Triclinic FrGaSSe from first principles

The starting structure is a guess, made by putting other elements into another crystal's structure, with its cell estimated from like compounds, by learned potentials and a fit to DFT's volumes.

Structure relaxed by HSE06 in the program VASP. Also run on that structure: HLE16 (VASP). Relaxed separately: r2SCAN (VASP) and PBEsol (VASP).

Computing times, on virtual CPUs of a shared AMD EPYC server
Method | k-points | One run
HSE06 (VASP) | 3×3×3 | 7.2 min on 16 CPUs
PBEsol (VASP) | 4×4×4 | 7.5 min on 1 CPU
r2SCAN (VASP) | 4×4×4 | 3.1 min on 6 CPUs
HLE16 (VASP) | 4×4×4 | 5.4 min on 1 CPU
One run is the wall time to compute the 8-atom cell from scratch, at fixed geometry with those k-points, plus any analysis of its bands, orbitals and charges, which differs between methods. Semilocal runs correct the energies, forces and stresses of HSE06 (VASP) for a coarse k-mesh, and a single run's time leaves them out.

The formation energy's elemental references include the S8 molecule. HLE16 is the GGA HCTH with its exchange raised by a quarter and its correlation halved, for band gaps. The HSE06 k-mesh is coarse, which can put its gap about 0.05 eV off.

data_FrGaSSe
_symmetry_space_group_name_H-M 'P-1'
_symmetry_Int_Tables_number 2
_cell_length_a 6.088
_cell_length_b 7.471
_cell_length_c 7.562
_cell_angle_alpha 117.31
_cell_angle_beta 104.17
_cell_angle_gamma 99.2
loop_
_atom_site_label
_atom_site_fract_x
_atom_site_fract_y
_atom_site_fract_z
S1 0.1073 0.6003 0.2736
Ga1 0.7557 0.4981 0.0033
Se1 0.575 0.7749 0.0544
Fr1 0.2363 0.1642 0.3748

Property | Method and value
Band gap (eV) | HSE06 gives 3.55, r2SCAN gives 3.13, PBEsol gives 2.52, HLE16 gives 3.47
Formation energy (eV/atom) | HSE06 gives −1.113, r2SCAN gives −1.183, PBEsol gives −0.990
Volume per atom (Å³) | HSE06 gives 35.14, r2SCAN gives 34.28, PBEsol gives 32.63
Mean static permittivity | PBEsol gives 9.1
Bulk modulus (GPa) | PBEsol gives 15
Harmonic-mean electron mass (m_e) | PBEsol gives 0.236, HLE16 gives 1.103

In HSE06 the gap is nearly direct; the conduction edge is mainly Ga s, Se s and Fr s. The machine-learned potential PET-MAD-S 1.6 has no result, as it relaxes the parent to another structure.

At 0 K, PBEsol finds no imaginary vibration at the zone centre.